Relaxed structures from a DFT study of CH3 adsorbed on hydroxylated monoclinic HfO2(-111), with 2.3 terminal OH and 2.3 bridging OH per nm²

They can include metastable forms and reference structures, such as a clean host or a free molecule. Learned potentials proposed many of the starting structures, and made any amorphous part.

A slab (CH15Hf36O78, net moment 1 μB), relaxed in r2SCAN+rVV10 with the first 45 atoms held:
130
Lattice="11.8704 0 0 -4.9449 11.0328 0 0 0 28" pbc="T T F"
H 5.751 0.775 5.004
H 0.148 4.439 5
H 6.411 8.122 5.001
O 6.536 0.742 5.556
O 0.933 4.409 5.553
O 7.196 8.091 5.554
H 7.313 2.317 5.789
H 1.708 5.995 5.787
H -3.897 9.674 5.787
O 7.827 3.063 6.194
O 2.221 6.74 6.193
O -3.384 10.418 6.194
O 10.59 0.437 6.717
O 4.985 4.115 6.717
O -0.62 7.793 6.717
O 4.18 0.523 6.891
O -1.425 4.201 6.891
O 4.84 7.878 6.891
O 1.743 1.992 7.309
Hf 9.5 2.307 7.263
O 8.008 5.67 7.308
Hf 3.895 5.984 7.263
O 2.403 9.348 7.307
Hf -1.71 9.662 7.263
Hf 6.26 0.164 7.485
O 8.253 0.694 7.528
Hf 3.756 2.563 7.468
Hf 0.655 3.841 7.484
O 2.648 4.372 7.528
Hf -1.849 6.241 7.467
Hf 6.92 7.519 7.484
O -2.957 8.05 7.527
Hf 4.416 9.918 7.467
Hf 0.508 0.409 7.787
Hf 6.774 4.087 7.787
Hf 1.168 7.764 7.787
O 5.817 2.115 8.188
O 0.213 5.793 8.187
O 6.478 9.47 8.187
O -0.555 2.245 8.378
O 5.71 5.923 8.378
O 0.104 9.6 8.378
O 8.502 3.201 8.729
O 2.897 6.879 8.728
O -2.708 10.556 8.728
O 3.699 2.766 9.436
O -1.907 6.44 9.434
O 4.357 10.12 9.434
O 6.613 0.148 9.788
O 1.007 3.826 9.79
O 7.273 7.501 9.786
O 0.205 0.301 9.94
O 6.471 3.976 9.938
O 0.865 7.653 9.938
Hf 5.491 1.978 10.297
Hf -0.113 5.653 10.295
Hf 6.151 9.332 10.294
Hf 5.997 5.952 10.545
Hf 0.393 9.631 10.546
O 4.226 0.413 10.62
Hf -0.269 2.278 10.562
O -1.38 4.09 10.62
O 4.885 7.767 10.619
O 9.625 1.68 10.681
O 4.019 5.358 10.675
O -1.584 9.037 10.674
Hf -2.7 10.851 10.75
Hf 8.515 3.494 10.754
Hf 2.906 7.171 10.752
Hf 8.36 0.116 10.985
Hf 2.755 3.796 10.987
Hf -2.849 7.476 10.981
O 1.771 1.795 11.354
O 8.035 5.468 11.357
O 2.43 9.145 11.356
O 7.239 1.953 11.507
O 1.628 5.628 11.509
O -3.974 9.309 11.497
O 4.553 3.008 11.847
O -1.052 6.684 11.843
O 5.209 10.359 11.842
O -0.283 2.534 12.597
O 5.981 6.206 12.577
O 0.38 9.883 12.578
O 8.813 3.525 12.94
O 3.197 7.197 12.925
O -2.405 10.874 12.919
O 2.429 3.66 13.084
O -3.183 7.345 13.071
O 3.08 11.006 13.08
Hf 1.47 1.677 13.506
Hf 7.734 5.36 13.506
Hf 2.132 9.033 13.512
O 5.601 1.39 13.739
O 6.257 8.738 13.737
Hf 7.596 1.922 13.8
Hf 4.498 3.208 13.81
O -0.014 5.068 13.771
Hf 1.983 5.6 13.811
Hf -1.111 6.899 13.803
Hf -3.621 9.281 13.802
Hf 5.155 10.559 13.804
O 0.243 0.087 14.002
O 6.511 3.77 14.008
Hf 5.005 7.141 14.038
O 0.904 7.448 14.008
Hf -0.598 10.823 14.034
Hf -1.265 3.473 14.09
O 9.666 1.539 14.392
O 4.056 5.243 14.415
O -1.548 8.924 14.41
O 3.271 1.659 14.568
O -2.352 5.378 14.558
O 3.924 9.014 14.576
O 0.468 2.695 15.09
O 6.684 6.388 15.101
O 1.079 10.069 15.1
H 0.975 3.444 15.498
H 7.2 7.141 15.496
H 1.594 10.819 15.498
O 7.312 1.345 15.735
O 1.704 5.016 15.748
O 7.964 8.688 15.73
H 8.112 1.273 16.261
H 2.505 4.979 16.277
H -3.113 8.647 16.27
C 10.052 3.521 16.797
H 8.993 3.742 16.783
H -1.119 4.339 16.92
H 10.394 2.517 17.002

A slab (CH15Hf36O78, net moment 1 μB), relaxed in r2SCAN+rVV10 with the first 45 atoms held:
130
Lattice="11.8704 0 0 -4.9449 11.0328 0 0 0 28" pbc="T T F"
H 5.751 0.775 5.004
H 0.148 4.439 5
H 6.411 8.122 5.001
O 6.536 0.742 5.556
O 0.933 4.409 5.553
O 7.196 8.091 5.554
H 7.313 2.317 5.789
H 1.708 5.995 5.787
H -3.897 9.674 5.787
O 7.827 3.063 6.194
O 2.221 6.74 6.193
O -3.384 10.418 6.194
O 10.59 0.437 6.717
O 4.985 4.115 6.717
O -0.62 7.793 6.717
O 4.18 0.523 6.891
O -1.425 4.201 6.891
O 4.84 7.878 6.891
O 1.743 1.992 7.309
Hf 9.5 2.307 7.263
O 8.008 5.67 7.308
Hf 3.895 5.984 7.263
O 2.403 9.348 7.307
Hf -1.71 9.662 7.263
Hf 6.26 0.164 7.485
O 8.253 0.694 7.528
Hf 3.756 2.563 7.468
Hf 0.655 3.841 7.484
O 2.648 4.372 7.528
Hf -1.849 6.241 7.467
Hf 6.92 7.519 7.484
O -2.957 8.05 7.527
Hf 4.416 9.918 7.467
Hf 0.508 0.409 7.787
Hf 6.774 4.087 7.787
Hf 1.168 7.764 7.787
O 5.817 2.115 8.188
O 0.213 5.793 8.187
O 6.478 9.47 8.187
O -0.555 2.245 8.378
O 5.71 5.923 8.378
O 0.104 9.6 8.378
O 8.502 3.201 8.729
O 2.897 6.879 8.728
O -2.708 10.556 8.728
O 3.698 2.763 9.434
O -1.908 6.442 9.434
O 4.359 10.12 9.435
O 6.612 0.148 9.79
O 1.007 3.824 9.786
O 7.274 7.503 9.788
O 0.206 0.298 9.938
O 6.47 3.976 9.938
O 0.865 7.657 9.94
Hf 5.492 1.976 10.295
Hf -0.114 5.654 10.294
Hf 6.152 9.333 10.296
Hf -0.269 2.275 10.546
Hf 5.998 5.953 10.546
O 4.225 0.412 10.62
O -1.381 4.089 10.619
O 4.887 7.768 10.62
Hf 0.391 9.633 10.562
O 9.624 1.68 10.675
O 4.021 5.359 10.673
Hf 2.906 7.174 10.75
O -1.585 9.035 10.68
Hf 8.511 3.493 10.753
Hf -2.695 10.849 10.754
Hf 8.36 0.118 10.987
Hf 2.756 3.798 10.981
Hf -2.85 7.472 10.985
O 1.77 1.791 11.357
O 8.035 5.468 11.356
O 2.431 9.151 11.354
O 7.234 1.95 11.509
O 1.631 5.632 11.498
O -3.971 9.309 11.506
O 4.553 3.007 11.843
O -1.056 6.681 11.842
O 5.213 10.363 11.847
O -0.284 2.529 12.577
O 5.986 6.205 12.578
O 0.377 9.889 12.596
O 8.802 3.519 12.925
O 3.2 7.197 12.919
O -2.397 10.88 12.94
O 2.422 3.667 13.071
O -3.186 7.328 13.08
O 3.089 11.015 13.084
Hf 1.469 1.682 13.506
Hf 7.737 5.355 13.512
Hf 2.13 9.033 13.506
O -0.009 5.061 13.737
O 6.261 8.745 13.74
O 5.591 1.39 13.769
Hf 7.588 1.922 13.811
Hf 4.494 3.221 13.803
Hf 1.984 5.603 13.802
Hf -1.11 6.881 13.804
Hf -3.614 9.278 13.8
Hf 5.158 10.563 13.81
O 0.246 0.092 14.008
Hf -1.26 3.463 14.038
O 6.509 3.77 14.008
Hf 5.007 7.145 14.034
O 0.903 7.442 14.003
Hf -0.604 10.828 14.09
O 9.661 1.565 14.415
O 4.057 5.247 14.41
O -1.545 8.894 14.392
O 3.253 1.7 14.558
O -2.341 5.337 14.576
O 3.931 9.015 14.568
O 0.419 2.711 15.101
O 6.684 6.391 15.1
O 1.128 10.051 15.09
H 0.934 3.464 15.496
H 7.199 7.14 15.5
H 1.634 10.8 15.498
O 7.306 1.338 15.747
O 1.698 5.009 15.73
O -3.898 8.703 15.736
H 8.106 1.3 16.279
H 2.492 4.969 16.271
H -3.096 8.631 16.259
H 2.719 0.066 16.781
C -1.167 10.876 16.803
H 4.479 0.659 16.932
H -0.83 9.869 17.004

A slab (CH15Hf36O78, net moment 1 μB), relaxed in r2SCAN+rVV10 with the first 45 atoms held:
130
Lattice="11.8704 0 0 -4.9449 11.0328 0 0 0 28" pbc="T T F"
H 5.751 0.775 5.004
H 0.148 4.439 5
H 6.411 8.122 5.001
O 6.536 0.742 5.556
O 0.933 4.409 5.553
O 7.196 8.091 5.554
H 7.313 2.317 5.789
H 1.708 5.995 5.787
H -3.897 9.674 5.787
O 7.827 3.063 6.194
O 2.221 6.74 6.193
O -3.384 10.418 6.194
O 10.59 0.437 6.717
O 4.985 4.115 6.717
O -0.62 7.793 6.717
O 4.18 0.523 6.891
O -1.425 4.201 6.891
O 4.84 7.878 6.891
O 1.743 1.992 7.309
Hf 9.5 2.307 7.263
O 8.008 5.67 7.308
Hf 3.895 5.984 7.263
O 2.403 9.348 7.307
Hf -1.71 9.662 7.263
Hf 6.26 0.164 7.485
O 8.253 0.694 7.528
Hf 3.756 2.563 7.468
Hf 0.655 3.841 7.484
O 2.648 4.372 7.528
Hf -1.849 6.241 7.467
Hf 6.92 7.519 7.484
O -2.957 8.05 7.527
Hf 4.416 9.918 7.467
Hf 0.508 0.409 7.787
Hf 6.774 4.087 7.787
Hf 1.168 7.764 7.787
O 5.817 2.115 8.188
O 0.213 5.793 8.187
O 6.478 9.47 8.187
O -0.555 2.245 8.378
O 5.71 5.923 8.378
O 0.104 9.6 8.378
O 8.502 3.201 8.729
O 2.897 6.879 8.728
O -2.708 10.556 8.728
O 3.696 2.754 9.44
O -1.909 6.447 9.431
O 4.364 10.121 9.432
O 6.612 0.163 9.802
O 1.007 3.823 9.79
O 7.273 7.503 9.784
O 0.203 0.3 9.938
O 6.47 3.968 9.938
O 0.865 7.657 9.943
Hf 5.48 1.975 10.297
Hf -0.111 5.66 10.291
Hf 6.157 9.328 10.293
Hf -0.273 2.274 10.548
Hf 5.996 5.951 10.546
O 4.223 0.412 10.64
O -1.383 4.09 10.603
O 4.891 7.764 10.62
Hf 0.39 9.634 10.593
O 9.612 1.681 10.678
Hf 8.518 3.507 10.739
O 4.02 5.352 10.669
Hf 2.907 7.17 10.745
O -1.584 9.042 10.694
Hf -2.699 10.852 10.76
Hf 8.363 0.1 10.979
Hf 2.751 3.797 10.989
Hf -2.853 7.477 10.985
O 8.026 5.473 11.343
O 2.464 9.15 11.333
O 1.757 1.796 11.363
O 7.229 1.956 11.548
O 1.63 5.635 11.495
O -3.972 9.31 11.501
O -1.068 6.672 11.834
O 5.211 10.357 11.842
O 4.565 3.002 11.86
O -0.313 2.52 12.584
O 5.967 6.185 12.582
O 0.427 9.883 12.613
O 8.81 3.541 12.896
O 3.193 7.199 12.919
O -2.451 10.896 12.963
O 2.414 3.679 13.065
O -3.22 7.314 13.071
O 3.086 11.01 13.089
Hf 1.443 1.687 13.516
Hf 7.734 5.371 13.508
Hf 2.114 9.013 13.485
Hf 7.596 1.952 13.697
O -0.01 5.053 13.727
O 6.247 8.738 13.724
Hf 4.494 3.235 13.82
Hf 1.977 5.599 13.809
Hf -1.125 6.887 13.792
Hf -3.615 9.275 13.818
Hf 5.155 10.548 13.801
O 5.63 1.416 13.898
O 0.206 0.098 14.019
Hf -1.267 3.482 14.047
O 6.537 3.769 14.036
Hf 5.001 7.145 14.04
O 0.904 7.432 14.025
Hf -0.673 10.898 14.095
O -1.547 8.858 14.281
O 9.588 1.59 14.444
O 4.051 5.248 14.423
O 3.239 1.743 14.529
O -2.349 5.336 14.578
O 3.924 9.013 14.587
O 0.391 2.716 15.111
O 6.679 6.394 15.101
O 1.146 10.016 15.159
H 0.913 3.462 15.513
H 7.2 7.134 15.511
H 6.851 0.337 15.662
O 1.685 5.008 15.738
O 7.967 8.687 15.736
O 7.358 1.194 15.806
H 8.231 0.978 16.158
H 2.476 4.951 16.28
H 0.306 8.498 16.308
H -3.136 8.743 16.313
C 1.03 9.308 16.399
H 2.004 8.885 16.674
H 0.693 9.997 17.178

A slab (CH15Hf36O78, net moment 1 μB), relaxed in r2SCAN+rVV10 with the first 45 atoms held:
130
Lattice="11.8704 0 0 -4.9449 11.0328 0 0 0 28" pbc="T T F"
H 5.751 0.775 5.004
H 0.148 4.439 5
H 6.411 8.122 5.001
O 6.536 0.742 5.556
O 0.933 4.409 5.553
O 7.196 8.091 5.554
H 7.313 2.317 5.789
H 1.708 5.995 5.787
H -3.897 9.674 5.787
O 7.827 3.063 6.194
O 2.221 6.74 6.193
O -3.384 10.418 6.194
O 10.59 0.437 6.717
O 4.985 4.115 6.717
O -0.62 7.793 6.717
O 4.18 0.523 6.891
O -1.425 4.201 6.891
O 4.84 7.878 6.891
O 1.743 1.992 7.309
Hf 9.5 2.307 7.263
O 8.008 5.67 7.308
Hf 3.895 5.984 7.263
O 2.403 9.348 7.307
Hf -1.71 9.662 7.263
Hf 6.26 0.164 7.485
O 8.253 0.694 7.528
Hf 3.756 2.563 7.468
Hf 0.655 3.841 7.484
O 2.648 4.372 7.528
Hf -1.849 6.241 7.467
Hf 6.92 7.519 7.484
O -2.957 8.05 7.527
Hf 4.416 9.918 7.467
Hf 0.508 0.409 7.787
Hf 6.774 4.087 7.787
Hf 1.168 7.764 7.787
O 5.817 2.115 8.188
O 0.213 5.793 8.187
O 6.478 9.47 8.187
O -0.555 2.245 8.378
O 5.71 5.923 8.378
O 0.104 9.6 8.378
O 8.502 3.201 8.729
O 2.897 6.879 8.728
O -2.708 10.556 8.728
O 3.698 2.767 9.434
O -1.906 6.449 9.438
O 4.361 10.121 9.434
O 6.613 0.147 9.784
O 1.006 3.829 9.788
O 7.278 7.503 9.792
O 0.205 0.298 9.94
O 6.471 3.978 9.939
O 0.865 7.654 9.94
Hf 5.491 1.977 10.295
Hf -0.12 5.66 10.306
Hf 6.154 9.331 10.297
Hf -0.268 2.278 10.544
Hf 6 5.956 10.546
Hf 0.393 9.631 10.546
O 4.224 0.414 10.615
O -1.383 4.09 10.617
O 4.885 7.769 10.615
O 9.626 1.68 10.677
O 4.02 5.36 10.677
O -1.583 9.037 10.685
Hf 8.51 3.493 10.752
Hf 2.907 7.173 10.751
Hf -2.699 10.851 10.751
Hf 8.361 0.118 10.984
Hf 2.754 3.797 10.983
Hf -2.84 7.468 11.002
O 1.768 1.797 11.351
O 8.035 5.47 11.36
O 2.432 9.149 11.355
O 7.234 1.948 11.501
O 1.631 5.629 11.509
O -3.971 9.304 11.511
O 4.549 3.008 11.846
O 5.211 10.36 11.848
O -1.057 6.673 11.869
O -0.277 2.542 12.576
O 5.984 6.216 12.576
O 0.389 9.903 12.573
O 8.799 3.513 12.916
O 3.203 7.205 12.919
O -2.412 10.893 12.917
O 2.423 3.66 13.081
O -3.181 7.332 13.103
O 3.086 11.015 13.084
Hf 1.469 1.685 13.509
Hf 7.732 5.353 13.51
Hf 2.131 9.038 13.509
O 5.596 1.396 13.74
O 6.254 8.749 13.748
Hf 7.589 1.925 13.804
Hf 4.493 3.214 13.808
O -0.009 5.072 13.777
Hf 1.985 5.607 13.794
Hf -3.622 9.289 13.8
Hf 5.152 10.567 13.812
Hf -1.12 6.888 13.864
O 0.239 0.099 14.002
Hf -1.264 3.463 14.037
O 6.505 3.772 14.008
Hf 5.007 7.146 14.037
O 0.908 7.454 13.986
Hf -0.602 10.832 14.026
O 9.663 1.567 14.411
O 4.059 5.247 14.402
O -1.552 8.949 14.385
O 3.262 1.67 14.573
O -2.36 5.309 14.57
O 3.92 9.02 14.576
O 0.417 2.708 15.102
O 6.682 6.39 15.102
O 1.066 10.065 15.105
H 0.938 3.452 15.5
H 7.199 7.14 15.498
H 1.583 10.814 15.503
O 7.302 1.33 15.731
O 1.731 5.009 15.735
O -3.896 8.696 15.732
H 2.543 4.954 16.245
H 8.09 1.288 16.278
H -3.101 8.671 16.27
H -0.002 6.173 16.511
C -0.71 6.99 16.612
H -0.337 8.005 16.633
H -1.719 6.784 16.945
